Relaxed surfaces of SbAs7Zn4Ge4 (F-43m)

Miller indices refer to the conventional cell with roughly a = 11.4 Å. A slab's termination, or an adsorbate's site, needn't be the most stable one. Unless it was free, the lattice is the bulk crystal's, which may come from another functional.

A (111) slab (14 As, 8 Ge, 2 Sb and 8 Zn atoms), relaxed in r2SCAN with the first 16 atoms held:
32
Lattice="8.1122 0 0 -4.0561 7.0254 0 0 0 25.0702" pbc="T T F"
Zn 0 0 10.445
Ge -1.927 3.571 10.409
Ge 1.927 3.571 10.409
Ge 0 6.908 10.409
As 0 2.301 11.307
As 4.056 2.342 11.278
As -2.063 5.875 11.307
As 2.063 5.875 11.307
Zn 0 2.347 13.764
Zn -2.024 5.852 13.764
Zn 2.024 5.852 13.764
Ge 4.056 2.342 13.886
As 1.993 1.151 14.561
As 6.119 1.151 14.561
Sb 0 4.684 14.59
As 4.056 4.724 14.561
Sb 0 0 6.568
Ge 0 4.684 7.026
Zn 1.955 1.129 7.639
Zn 6.157 1.129 7.639
Zn 4.056 4.768 7.639
As -2.004 3.526 8.025
As 2.004 3.526 8.025
As 0 6.998 8.025
Ge 2.088 1.205 17.023
Ge 6.024 1.205 17.023
Ge 4.056 4.614 17.023
Zn 0 4.684 17.228
As 0 0 17.933
As 4.056 0.027 17.971
As 2.052 3.499 17.971
As 6.061 3.499 17.971

A (110) slab (21 As, 12 Ge, 3 Sb and 12 Zn atoms), relaxed in r2SCAN with the first 24 atoms held:
48
Lattice="8.1122 0 0 0 11.4724 0 0 0 26.5184" pbc="T T F"
Ge 0 4.231 11.13
Zn 4.056 4.305 11.227
As 1.993 8.604 11.196
As 6.119 8.604 11.196
Zn 0 10.041 11.235
As 2.063 2.868 11.266
As 6.049 2.868 11.266
Ge 4.056 9.967 11.332
Sb 0 0 13.259
As 4.056 0.05 13.259
Zn 2.024 1.431 13.259
Zn 6.088 1.431 13.259
As 0 5.736 13.259
As 4.056 5.687 13.259
Ge 2.129 7.242 13.259
Ge 5.983 7.242 13.259
Ge 4.056 9.967 15.186
As 2.063 2.868 15.252
As 6.049 2.868 15.252
Zn 4.056 4.305 15.291
As 1.993 8.604 15.322
As 6.119 8.604 15.322
Zn 0 10.041 15.283
Ge 0 4.231 15.389
As 1.921 2.339 7.107
As 6.191 2.339 7.107
Zn 4.056 3.432 7.529
Ge 0 3.728 7.564
Sb 4.056 5.634 8.745
As 0 5.637 9.152
As 0 11.286 9.152
As 4.056 11.32 9.237
Ge 1.942 1.312 9.355
Ge 6.171 1.312 9.355
Zn 2.076 6.794 9.617
Zn 6.036 6.794 9.617
Zn 2.076 6.794 16.901
Zn 6.036 6.794 16.901
Ge 1.942 1.312 17.164
Ge 6.171 1.312 17.164
As 4.056 11.32 17.282
As 0 5.637 17.367
As 0 11.286 17.367
Sb 4.056 5.634 17.774
Zn 4.056 3.432 18.989
Ge 0 3.728 18.955
As 1.921 2.339 19.412
As 6.191 2.339 19.412

A (331) slab (28 As, 16 Ge, 4 Sb and 16 Zn atoms), relaxed in r2SCAN with the first 32 atoms held:
64
Lattice="8.1122 0 0 4.0561 17.6801 0 0 0 26.4834" pbc="T T F"
Ge 4.056 12.004 11.002
Zn 2.024 3.254 11.085
Zn 6.088 3.254 11.085
Zn 8.112 12.099 11.08
As 4.056 1.909 11.402
Sb 8.112 1.861 11.413
As 6.119 10.709 11.448
As 10.105 10.709 11.448
Zn 4.056 6.518 12.404
Ge 6.185 15.424 12.384
Ge 10.039 15.424 12.384
Ge 8.112 6.467 12.516
As 2.063 5.11 12.695
As 6.049 5.11 12.695
As 8.112 13.91 12.741
As 4.056 13.958 12.729
Ge 4.056 0.838 13.634
Zn 8.112 0.932 13.712
Zn 6.08 9.768 13.717
Zn 10.144 9.768 13.717
Sb 4.056 8.375 14.045
As 8.112 8.423 14.034
As 6.049 17.223 14.08
As 10.175 17.223 14.08
Ge 1.927 4.257 15.016
Ge 6.185 4.257 15.016
Zn 8.112 13.031 15.036
Ge 4.056 12.981 15.147
As 6.119 11.624 15.327
As 10.105 11.624 15.327
As 8.112 2.743 15.373
As 4.056 2.792 15.361
As 2.13 9.244 7.509
As 5.983 9.244 7.509
Zn 8.112 10.42 7.675
Ge 4.056 10.662 7.76
Sb 8.112 12.835 8.323
As 4.056 12.922 8.745
Zn 6.138 14.13 8.987
Zn 10.086 14.13 8.987
Ge 4.056 0.127 9.572
Ge 2.089 8.768 9.938
Ge 6.023 8.768 9.938
As 6.168 16.245 10.103
As 10.056 16.245 10.103
As 4.056 7.314 10.165
As 8.112 7.308 10.16
Zn 4.056 17.354 10.217
Zn 6.159 15.811 16.042
Zn 10.065 15.811 16.042
Zn 4.056 6.696 16.231
Ge 8.112 7.277 16.187
As 1.894 5.817 16.847
As 6.218 5.817 16.847
As 4.056 14.81 16.763
As 4.056 8.964 17.122
Sb 8.112 14.903 17.221
Ge 6.05 10.418 17.413
Ge 10.174 10.418 17.413
As 8.112 9.035 17.93
Ge 4.056 13.105 18.551
Zn 8.112 12.851 18.694
As 5.956 11.868 19.384
As 10.268 11.868 19.384

A (311) slab (21 As, 12 Ge, 3 Sb and 12 Zn atoms), relaxed in r2SCAN with the first 20 atoms held:
48
Lattice="8.1122 0 0 -4.0561 13.4526 0 0 0 24.717" pbc="T T F"
As 0 2.446 10.614
As -1.993 9.14 10.599
As 1.993 9.14 10.599
As 4.056 2.425 10.659
Zn 2.032 6.725 11.049
Zn 6.08 6.725 11.049
Zn 0 13.45 11.042
Ge 4.056 13.33 11.068
As 0 6.136 12.299
Sb 4.056 6.115 12.344
As -1.993 12.873 12.358
As 1.993 12.873 12.358
Ge -2.129 10.426 12.711
Ge 2.129 10.426 12.711
Zn 4.056 3.674 12.775
Ge 0 3.73 12.884
As 2.063 3.026 14.058
As 6.049 3.026 14.058
As 0 9.784 14.073
As 4.056 9.763 14.118
As 1.262 2.094 7.136
As 6.847 2.104 7.131
Ge 4.05 6.656 7.608
Zn -2.259 13.379 8.045
Zn 2.233 13.392 8.032
Zn -0.006 5.657 8.12
Sb -0.009 12.379 8.519
As 2.198 5.534 8.887
As 5.902 5.536 8.884
As 4.037 12.066 8.964
Ge 2.052 3.053 9.246
Ge 6.059 3.054 9.246
Ge 4.058 9.514 9.234
Zn -0.006 10.193 9.719
Zn 1.821 0.677 14.536
Ge -0.017 7.234 14.527
Zn 6.11 0.64 14.55
Zn 4.055 7.118 14.719
Zn -2.983 11.589 15.328
As 3.964 0.997 15.969
As -1.975 6.773 16.031
As 1.947 6.788 16.014
Ge 1.941 4.339 16.09
Ge 6.091 4.312 16.108
Sb -0.14 0.94 16.558
Ge -1.917 13.081 16.976
As 3.986 3.216 17.165
As -0.027 3.461 17.392
